Relaxed surfaces of Si4Sm18As17 (P-3m1)

Miller indices refer to the conventional cell with roughly a = 4.2 Å, c = 132.8 Å. A slab's termination, or an adsorbate's site, needn't be the most stable one. Unless it was free, the lattice is the bulk crystal's, which may come from another functional.

A (0001) slab with Si12 beyond the crystal's formula (As68Si28Sm72), relaxed in r2SCAN:
168
Lattice="4.1644 0 0 0 7.2129 0 0 0 155.4517" pbc="T T F"
Si 0 2.399 8.753
Si 2.082 6.005 8.753
Si 2.082 1.197 8.973
Si 0 4.804 8.973
Si 0 2.395 11.142
Si 2.082 6.001 11.142
Si 2.082 1.194 11.615
Si 0 4.8 11.615
Si 2.082 1.196 14.001
Si 0 4.802 14.001
Si 0 2.399 14.878
Si 2.082 6.005 14.878
Sm 2.082 1.2 16.999
Sm 0 4.806 16.999
As 2.082 3.603 18.633
As 0 7.21 18.633
Sm 0 2.401 20.408
Sm 2.082 6.007 20.408
As 2.082 1.199 22.095
As 0 4.806 22.095
Sm 2.082 3.603 23.84
Sm 0 7.209 23.84
As 0 2.401 25.551
As 2.082 6.008 25.551
Sm 2.082 1.199 27.285
Sm 0 4.805 27.285
As 2.082 3.603 29.006
As 0 7.21 29.006
Sm 0 2.401 30.737
Sm 2.082 6.007 30.737
As 2.082 1.199 32.461
As 0 4.805 32.461
Sm 2.082 3.603 34.191
Sm 0 7.209 34.191
As 0 2.4 35.917
As 2.082 6.007 35.917
Sm 2.082 1.198 37.646
Sm 0 4.804 37.646
As 2.082 3.602 39.372
As 0 7.209 39.372
Sm 0 2.4 41.101
Sm 2.082 6.006 41.101
As 2.082 1.198 42.827
As 0 4.804 42.827
Sm 2.082 3.602 44.555
Sm 0 7.208 44.555
As 0 2.4 46.282
As 2.082 6.006 46.282
Sm 2.082 1.198 48.01
Sm 0 4.804 48.01
As 2.082 3.602 49.737
As 0 7.209 49.737
Sm 0 2.4 51.465
Sm 2.082 6.007 51.465
As 2.082 1.198 53.192
As 0 4.805 53.192
Sm 2.082 3.603 54.919
Sm 0 7.209 54.919
As 0 2.401 56.647
As 2.082 6.007 56.647
Sm 2.082 1.199 58.373
Sm 0 4.805 58.373
As 2.082 3.603 60.101
As 0 7.21 60.101
Sm 0 2.401 61.827
Sm 2.082 6.008 61.827
As 2.082 1.199 63.556
As 0 4.806 63.556
Sm 2.082 3.604 65.281
Sm 0 7.21 65.281
As 0 2.402 67.011
As 2.082 6.008 67.011
Sm 2.082 1.2 68.735
Sm 0 4.806 68.735
As 2.082 3.604 70.466
As 0 7.211 70.466
Sm 0 2.403 72.19
Sm 2.082 6.009 72.19
As 2.082 1.201 73.912
As 0 4.807 73.912
Sm 0 0.001 75.624
Sm 2.082 3.608 75.624
Si 0 2.404 77.565
Si 2.082 6.011 77.565
Si 2.082 1.202 77.886
Si 0 4.809 77.886
Sm 2.082 3.605 79.828
Sm 0 7.212 79.828
As 0 2.406 81.54
As 2.082 6.012 81.54
Sm 2.082 1.204 83.261
Sm 0 4.81 83.261
As 0 0.002 84.986
As 2.082 3.609 84.986
Sm 0 2.407 86.717
Sm 2.082 6.013 86.717
As 2.082 1.205 88.441
As 0 4.811 88.441
Sm 0 0.003 90.171
Sm 2.082 3.609 90.171
As 0 2.407 91.896
As 2.082 6.014 91.896
Sm 2.082 1.205 93.625
Sm 0 4.812 93.625
As 0 0.003 95.351
As 2.082 3.61 95.351
Sm 0 2.408 97.079
Sm 2.082 6.014 97.079
As 2.082 1.206 98.805
As 0 4.812 98.805
Sm 0 0.004 100.533
Sm 2.082 3.61 100.533
As 0 2.408 102.26
As 2.082 6.015 102.26
Sm 2.082 1.206 103.987
Sm 0 4.813 103.987
As 0 0.004 105.714
As 2.082 3.611 105.714
Sm 0 2.409 107.442
Sm 2.082 6.015 107.442
As 2.082 1.207 109.169
As 0 4.813 109.169
Sm 0 0.004 110.896
Sm 2.082 3.611 110.896
As 0 2.409 112.624
As 2.082 6.015 112.624
Sm 2.082 1.207 114.351
Sm 0 4.813 114.351
As 0 0.004 116.079
As 2.082 3.611 116.079
Sm 0 2.408 117.806
Sm 2.082 6.015 117.806
As 2.082 1.206 119.535
As 0 4.812 119.535
Sm 0 0.004 121.261
Sm 2.082 3.61 121.261
As 0 2.408 122.99
As 2.082 6.014 122.99
Sm 2.082 1.206 124.715
Sm 0 4.812 124.715
As 0 0.003 126.446
As 2.082 3.61 126.446
Sm 0 2.408 128.167
Sm 2.082 6.014 128.167
As 2.082 1.205 129.901
As 0 4.812 129.901
Sm 0 0.004 131.612
Sm 2.082 3.61 131.612
As 0 2.407 133.356
As 2.082 6.014 133.356
Sm 2.082 1.206 135.044
Sm 0 4.812 135.044
As 0 0.003 136.818
As 2.082 3.61 136.818
Sm 0 2.407 138.452
Sm 2.082 6.013 138.452
Si 2.082 1.208 140.573
Si 0 4.814 140.573
Si 0 2.411 141.451
Si 2.082 6.017 141.451
Si 0 2.413 143.837
Si 2.082 6.019 143.837
Si 2.082 1.211 144.31
Si 0 4.818 144.31
Si 0 2.409 146.479
Si 2.082 6.015 146.479
Si 2.082 1.208 146.699
Si 0 4.814 146.699

A (0001) slab with Si2 beyond the crystal's formula (As34Si10Sm36), relaxed in r2SCAN:
80
Lattice="4.1644 0 0 -2.0822 3.6065 0 0 0 148.664" pbc="T T F"
Si 0 2.404 7.41
Si 2.082 1.202 8.061
Sm 0 0 10.033
As 0 2.404 11.695
Sm 2.082 1.202 13.437
As 0 0 15.151
Sm 0 2.404 16.884
As 2.082 1.202 18.608
Sm 0 0 20.339
As 0 2.404 22.066
Sm 2.082 1.202 23.796
As 0 0 25.524
Sm 0 2.404 27.253
As 2.082 1.202 28.981
Sm 0 0 30.71
As 0 2.404 32.438
Sm 2.082 1.202 34.167
As 0 0 35.895
Sm 0 2.404 37.624
As 2.082 1.202 39.353
Sm 0 0 41.081
As 0 2.404 42.81
Sm 2.082 1.202 44.538
As 0 0 46.267
Sm 0 2.404 47.995
As 2.082 1.202 49.725
Sm 0 0 51.451
As 0 2.404 53.182
Sm 2.082 1.202 54.905
As 0 0 56.64
Sm 0 2.404 58.356
As 2.082 1.202 60.097
Sm 0 0 61.802
As 0 2.404 63.553
Sm 2.082 1.202 65.238
As 0 0 67.015
Sm 0 2.404 68.649
Si 2.082 1.202 70.769
Si 0 2.404 71.63
Si 0 2.404 74.001
Si 2.082 1.202 74.663
Si 2.082 1.202 77.034
Si 0 2.404 77.895
Sm 2.082 1.202 80.015
As 0 0 81.649
Sm 0 2.404 83.426
As 2.082 1.202 85.111
Sm 0 0 86.862
As 0 2.404 88.567
Sm 2.082 1.202 90.308
As 0 0 92.024
Sm 0 2.404 93.759
As 2.082 1.202 95.482
Sm 0 0 97.213
As 0 2.404 98.939
Sm 2.082 1.202 100.669
As 0 0 102.397
Sm 0 2.404 104.126
As 2.082 1.202 105.854
Sm 0 0 107.583
As 0 2.404 109.311
Sm 2.082 1.202 111.04
As 0 0 112.769
Sm 0 2.404 114.497
As 2.082 1.202 116.226
Sm 0 0 117.954
As 0 2.404 119.683
Sm 2.082 1.202 121.411
As 0 0 123.14
Sm 0 2.404 124.868
As 2.082 1.202 126.598
Sm 0 0 128.325
As 0 2.404 130.056
Sm 2.082 1.202 131.78
As 0 0 133.513
Sm 0 2.404 135.227
As 2.082 1.202 136.969
Sm 0 0 138.631
Si 0 2.404 140.603
Si 2.082 1.202 141.254

A (0001) slab with Si2Sm2 beyond the crystal's formula (As34Si10Sm38), relaxed in r2SCAN:
82
Lattice="4.1644 0 0 -2.0822 3.6065 0 0 0 152.5423" pbc="T T F"
Sm 0 0 8.014
Si 0 2.404 9.75
Si 2.082 1.202 9.986
Sm 0 0 11.94
As 0 2.404 13.655
Sm 2.082 1.202 15.379
As 0 0 17.099
Sm 0 2.404 18.835
As 2.082 1.202 20.556
Sm 0 0 22.29
As 0 2.404 24.013
Sm 2.082 1.202 25.745
As 0 0 27.47
Sm 0 2.404 29.2
As 2.082 1.202 30.927
Sm 0 0 32.655
As 0 2.404 34.384
Sm 2.082 1.202 36.111
As 0 0 37.84
Sm 0 2.404 39.568
As 2.082 1.202 41.297
Sm 0 0 43.025
As 0 2.404 44.754
Sm 2.082 1.202 46.482
As 0 0 48.211
Sm 0 2.404 49.938
As 2.082 1.202 51.667
Sm 0 0 53.393
As 0 2.404 55.124
Sm 2.082 1.202 56.846
As 0 0 58.581
Sm 0 2.404 60.297
As 2.082 1.202 62.037
Sm 0 0 63.742
As 0 2.404 65.493
Sm 2.082 1.202 67.178
As 0 0 68.955
Sm 0 2.404 70.588
Si 2.082 1.202 72.709
Si 0 2.404 73.569
Si 0 2.404 75.941
Si 2.082 1.202 76.602
Si 2.082 1.202 78.973
Si 0 2.404 79.833
Sm 2.082 1.202 81.954
As 0 0 83.587
Sm 0 2.404 85.365
As 2.082 1.202 87.049
Sm 0 0 88.8
As 0 2.404 90.505
Sm 2.082 1.202 92.246
As 0 0 93.962
Sm 0 2.404 95.696
As 2.082 1.202 97.418
Sm 0 0 99.15
As 0 2.404 100.875
Sm 2.082 1.202 102.605
As 0 0 104.332
Sm 0 2.404 106.061
As 2.082 1.202 107.789
Sm 0 0 109.517
As 0 2.404 111.245
Sm 2.082 1.202 112.974
As 0 0 114.702
Sm 0 2.404 116.431
As 2.082 1.202 118.159
Sm 0 0 119.887
As 0 2.404 121.615
Sm 2.082 1.202 123.343
As 0 0 125.072
Sm 0 2.404 126.797
As 2.082 1.202 128.529
Sm 0 0 130.252
As 0 2.404 131.986
Sm 2.082 1.202 133.707
As 0 0 135.443
Sm 0 2.404 137.163
As 2.082 1.202 138.888
Sm 0 0 140.602
Si 0 2.404 142.556
Si 2.082 1.202 142.793
Sm 0 0 144.528

A (0001) slab with As17Si2Sm18 beyond the crystal's formula (As68Si14Sm72), relaxed in r2SCAN:
154
Lattice="4.1644 0 0 -2.0822 3.6065 0 0 0 275.7975" pbc="T T F"
Si 2.082 1.202 7.66
Si 0 2.404 8.418
Sm 2.082 1.202 10.713
As 0 0 12.286
Sm 0 2.404 14.081
As 2.082 1.202 15.754
Sm 0 0 17.509
As 0 2.404 19.211
Sm 2.082 1.202 20.952
As 0 0 22.667
Sm 0 2.404 24.402
As 2.082 1.202 26.124
Sm 0 0 27.856
As 0 2.404 29.581
Sm 2.082 1.202 31.312
As 0 0 33.038
Sm 0 2.404 34.768
As 2.082 1.202 36.495
Sm 0 0 38.224
As 0 2.404 39.952
Sm 2.082 1.202 41.681
As 0 0 43.409
Sm 0 2.404 45.137
As 2.082 1.202 46.866
Sm 0 0 48.594
As 0 2.404 50.323
Sm 2.082 1.202 52.051
As 0 0 53.78
Sm 0 2.404 55.508
As 2.082 1.202 57.238
Sm 0 0 58.964
As 0 2.404 60.697
Sm 2.082 1.202 62.422
As 0 0 64.155
Sm 0 2.404 65.88
As 2.082 1.202 67.604
Sm 0 0 69.317
Si 0 2.404 71.258
Si 2.082 1.202 71.588
Sm 0 0 73.529
As 0 2.404 75.242
Sm 2.082 1.202 76.966
As 0 0 78.691
Sm 0 2.404 80.425
As 2.082 1.202 82.15
Sm 0 0 83.883
As 0 2.404 85.61
Sm 2.082 1.202 87.341
As 0 0 89.068
Sm 0 2.404 90.798
As 2.082 1.202 92.527
Sm 0 0 94.256
As 0 2.404 95.985
Sm 2.082 1.202 97.715
As 0 0 99.444
Sm 0 2.404 101.173
As 2.082 1.202 102.903
Sm 0 0 104.632
As 0 2.404 106.362
Sm 2.082 1.202 108.091
As 0 0 109.821
Sm 0 2.404 111.549
As 2.082 1.202 113.28
Sm 0 0 115.006
As 0 2.404 116.739
Sm 2.082 1.202 118.462
As 0 0 120.198
Sm 0 2.404 121.915
As 2.082 1.202 123.656
Sm 0 0 125.363
As 0 2.404 127.115
Sm 2.082 1.202 128.8
As 0 0 130.579
Sm 0 2.404 132.213
Si 2.082 1.202 134.335
Si 0 2.404 135.196
Si 0 2.404 137.568
Si 2.082 1.202 138.23
Si 2.082 1.202 140.602
Si 0 2.404 141.463
Sm 2.082 1.202 143.585
As 0 0 145.219
Sm 0 2.404 146.997
As 2.082 1.202 148.683
Sm 0 0 150.435
As 0 2.404 152.141
Sm 2.082 1.202 153.883
As 0 0 155.6
Sm 0 2.404 157.336
As 2.082 1.202 159.059
Sm 0 0 160.791
As 0 2.404 162.518
Sm 2.082 1.202 164.249
As 0 0 165.977
Sm 0 2.404 167.707
As 2.082 1.202 169.436
Sm 0 0 171.166
As 0 2.404 172.895
Sm 2.082 1.202 174.624
As 0 0 176.353
Sm 0 2.404 178.083
As 2.082 1.202 179.812
Sm 0 0 181.541
As 0 2.404 183.271
Sm 2.082 1.202 184.999
As 0 0 186.729
Sm 0 2.404 188.457
As 2.082 1.202 190.188
Sm 0 0 191.915
As 0 2.404 193.647
Sm 2.082 1.202 195.373
As 0 0 197.106
Sm 0 2.404 198.831
As 2.082 1.202 200.555
Sm 0 0 202.269
Si 0 2.404 204.209
Si 2.082 1.202 204.54
Sm 0 0 206.481
As 0 2.404 208.194
Sm 2.082 1.202 209.918
As 0 0 211.643
Sm 0 2.404 213.376
As 2.082 1.202 215.101
Sm 0 0 216.833
As 0 2.404 218.559
Sm 2.082 1.202 220.29
As 0 0 222.017
Sm 0 2.404 223.747
As 2.082 1.202 225.475
Sm 0 0 227.204
As 0 2.404 228.932
Sm 2.082 1.202 230.66
As 0 0 232.389
Sm 0 2.404 234.117
As 2.082 1.202 235.846
Sm 0 0 237.574
As 0 2.404 239.303
Sm 2.082 1.202 241.03
As 0 0 242.76
Sm 0 2.404 244.486
As 2.082 1.202 246.217
Sm 0 0 247.941
As 0 2.404 249.674
Sm 2.082 1.202 251.396
As 0 0 253.131
Sm 0 2.404 254.846
As 2.082 1.202 256.587
Sm 0 0 258.289
As 0 2.404 260.043
Sm 2.082 1.202 261.716
As 0 0 263.511
Sm 0 2.404 265.084
Si 2.082 1.202 267.38
Si 0 2.404 268.137

A (0001) slab with As34Si2Sm36 beyond the crystal's formula (As68Si10Sm72), relaxed in r2SCAN:
150
Lattice="4.1644 0 0 -2.0822 3.6065 0 0 0 269.8364" pbc="T T F"
Sm 2.082 1.202 7.775
As 0 0 9.325
Sm 0 2.404 11.147
As 2.082 1.202 12.808
Sm 0 0 14.55
As 0 2.404 16.26
Sm 2.082 1.202 17.988
As 0 0 19.714
Sm 0 2.404 21.439
As 2.082 1.202 23.17
Sm 0 0 24.896
As 0 2.404 26.626
Sm 2.082 1.202 28.354
As 0 0 30.083
Sm 0 2.404 31.811
As 2.082 1.202 33.54
Sm 0 0 35.268
As 0 2.404 36.996
Sm 2.082 1.202 38.725
As 0 0 40.453
Sm 0 2.404 42.182
As 2.082 1.202 43.91
Sm 0 0 45.638
As 0 2.404 47.367
Sm 2.082 1.202 49.095
As 0 0 50.824
Sm 0 2.404 52.551
As 2.082 1.202 54.281
Sm 0 0 56.008
As 0 2.404 57.739
Sm 2.082 1.202 59.464
As 0 0 61.197
Sm 0 2.404 62.922
As 2.082 1.202 64.646
Sm 0 0 66.359
Si 0 2.404 68.299
Si 2.082 1.202 68.63
Sm 0 0 70.571
As 0 2.404 72.284
Sm 2.082 1.202 74.008
As 0 0 75.732
Sm 0 2.404 77.466
As 2.082 1.202 79.19
Sm 0 0 80.923
As 0 2.404 82.649
Sm 2.082 1.202 84.379
As 0 0 86.106
Sm 0 2.404 87.836
As 2.082 1.202 89.564
Sm 0 0 91.293
As 0 2.404 93.021
Sm 2.082 1.202 94.75
As 0 0 96.479
Sm 0 2.404 98.207
As 2.082 1.202 99.936
Sm 0 0 101.664
As 0 2.404 103.394
Sm 2.082 1.202 105.122
As 0 0 106.851
Sm 0 2.404 108.578
As 2.082 1.202 110.309
Sm 0 0 112.034
As 0 2.404 113.766
Sm 2.082 1.202 115.489
As 0 0 117.223
Sm 0 2.404 118.94
As 2.082 1.202 120.681
Sm 0 0 122.387
As 0 2.404 124.138
Sm 2.082 1.202 125.823
As 0 0 127.601
Sm 0 2.404 129.234
Si 2.082 1.202 131.355
Si 0 2.404 132.216
Si 0 2.404 134.588
Si 2.082 1.202 135.249
Si 2.082 1.202 137.621
Si 0 2.404 138.481
Sm 2.082 1.202 140.602
As 0 0 142.236
Sm 0 2.404 144.014
As 2.082 1.202 145.698
Sm 0 0 147.45
As 0 2.404 149.155
Sm 2.082 1.202 150.897
As 0 0 152.613
Sm 0 2.404 154.348
As 2.082 1.202 156.07
Sm 0 0 157.802
As 0 2.404 159.528
Sm 2.082 1.202 161.258
As 0 0 162.985
Sm 0 2.404 164.715
As 2.082 1.202 166.443
Sm 0 0 168.172
As 0 2.404 169.9
Sm 2.082 1.202 171.629
As 0 0 173.358
Sm 0 2.404 175.087
As 2.082 1.202 176.815
Sm 0 0 178.544
As 0 2.404 180.273
Sm 2.082 1.202 182.001
As 0 0 183.73
Sm 0 2.404 185.457
As 2.082 1.202 187.188
Sm 0 0 188.914
As 0 2.404 190.646
Sm 2.082 1.202 192.371
As 0 0 194.104
Sm 0 2.404 195.829
As 2.082 1.202 197.553
Sm 0 0 199.266
Si 0 2.404 201.206
Si 2.082 1.202 201.537
Sm 0 0 203.478
As 0 2.404 205.191
Sm 2.082 1.202 206.914
As 0 0 208.639
Sm 0 2.404 210.372
As 2.082 1.202 212.097
Sm 0 0 213.829
As 0 2.404 215.555
Sm 2.082 1.202 217.285
As 0 0 219.012
Sm 0 2.404 220.742
As 2.082 1.202 222.469
Sm 0 0 224.198
As 0 2.404 225.926
Sm 2.082 1.202 227.655
As 0 0 229.383
Sm 0 2.404 231.111
As 2.082 1.202 232.84
Sm 0 0 234.568
As 0 2.404 236.297
Sm 2.082 1.202 238.025
As 0 0 239.754
Sm 0 2.404 241.483
As 2.082 1.202 243.21
Sm 0 0 244.941
As 0 2.404 246.667
Sm 2.082 1.202 248.397
As 0 0 250.122
Sm 0 2.404 251.848
As 2.082 1.202 253.577
Sm 0 0 255.287
As 0 2.404 257.029
Sm 2.082 1.202 258.689
As 0 0 260.511
Sm 0 2.404 262.062

A (0001) slab with As32Si2Sm34 beyond the crystal's formula (As66Si10Sm70), relaxed in r2SCAN:
146
Lattice="4.1644 0 0 -2.0822 3.6065 0 0 0 263.0137" pbc="T T F"
Sm 0 2.404 7.846
As 2.082 1.202 9.399
Sm 0 0 11.221
As 0 2.404 12.883
Sm 2.082 1.202 14.624
As 0 0 16.335
Sm 0 2.404 18.063
As 2.082 1.202 19.79
Sm 0 0 21.514
As 0 2.404 23.245
Sm 2.082 1.202 24.971
As 0 0 26.702
Sm 0 2.404 28.428
As 2.082 1.202 30.158
Sm 0 0 31.886
As 0 2.404 33.614
Sm 2.082 1.202 35.342
As 0 0 37.07
Sm 0 2.404 38.798
As 2.082 1.202 40.526
Sm 0 0 42.253
As 0 2.404 43.981
Sm 2.082 1.202 45.708
As 0 0 47.437
Sm 0 2.404 49.163
As 2.082 1.202 50.892
Sm 0 0 52.618
As 0 2.404 54.349
Sm 2.082 1.202 56.073
As 0 0 57.805
Sm 0 2.404 59.529
As 2.082 1.202 61.251
Sm 0 0 62.963
Si 0 2.404 64.903
Si 2.082 1.202 65.233
Sm 0 0 67.172
As 0 2.404 68.884
Sm 2.082 1.202 70.607
As 0 0 72.331
Sm 0 2.404 74.063
As 2.082 1.202 75.787
Sm 0 0 77.518
As 0 2.404 79.244
Sm 2.082 1.202 80.973
As 0 0 82.7
Sm 0 2.404 84.428
As 2.082 1.202 86.155
Sm 0 0 87.884
As 0 2.404 89.611
Sm 2.082 1.202 91.339
As 0 0 93.068
Sm 0 2.404 94.796
As 2.082 1.202 96.524
Sm 0 0 98.252
As 0 2.404 99.981
Sm 2.082 1.202 101.708
As 0 0 103.437
Sm 0 2.404 105.165
As 2.082 1.202 106.894
Sm 0 0 108.62
As 0 2.404 110.351
Sm 2.082 1.202 112.074
As 0 0 113.809
Sm 0 2.404 115.526
As 2.082 1.202 117.267
Sm 0 0 118.973
As 0 2.404 120.724
Sm 2.082 1.202 122.409
As 0 0 124.188
Sm 0 2.404 125.821
Si 2.082 1.202 127.944
Si 0 2.404 128.804
Si 0 2.404 131.176
Si 2.082 1.202 131.837
Si 2.082 1.202 134.21
Si 0 2.404 135.07
Sm 2.082 1.202 137.192
As 0 0 138.826
Sm 0 2.404 140.604
As 2.082 1.202 142.289
Sm 0 0 144.041
As 0 2.404 145.747
Sm 2.082 1.202 147.488
As 0 0 149.205
Sm 0 2.404 150.94
As 2.082 1.202 152.662
Sm 0 0 154.394
As 0 2.404 156.119
Sm 2.082 1.202 157.849
As 0 0 159.576
Sm 0 2.404 161.305
As 2.082 1.202 163.033
Sm 0 0 164.762
As 0 2.404 166.49
Sm 2.082 1.202 168.218
As 0 0 169.946
Sm 0 2.404 171.674
As 2.082 1.202 173.402
Sm 0 0 175.13
As 0 2.404 176.858
Sm 2.082 1.202 178.585
As 0 0 180.314
Sm 0 2.404 182.041
As 2.082 1.202 183.77
Sm 0 0 185.496
As 0 2.404 187.227
Sm 2.082 1.202 188.951
As 0 0 190.683
Sm 0 2.404 192.407
As 2.082 1.202 194.129
Sm 0 0 195.841
Si 0 2.404 197.781
Si 2.082 1.202 198.111
Sm 0 0 200.051
As 0 2.404 201.763
Sm 2.082 1.202 203.485
As 0 0 205.209
Sm 0 2.404 206.941
As 2.082 1.202 208.665
Sm 0 0 210.396
As 0 2.404 212.121
Sm 2.082 1.202 213.851
As 0 0 215.577
Sm 0 2.404 217.306
As 2.082 1.202 219.033
Sm 0 0 220.761
As 0 2.404 222.488
Sm 2.082 1.202 224.216
As 0 0 225.944
Sm 0 2.404 227.672
As 2.082 1.202 229.4
Sm 0 0 231.128
As 0 2.404 232.856
Sm 2.082 1.202 234.585
As 0 0 236.312
Sm 0 2.404 238.043
As 2.082 1.202 239.768
Sm 0 0 241.5
As 0 2.404 243.224
Sm 2.082 1.202 244.951
As 0 0 246.678
Sm 0 2.404 248.39
As 2.082 1.202 250.131
Sm 0 0 251.793
As 0 2.404 253.614
Sm 2.082 1.202 255.167
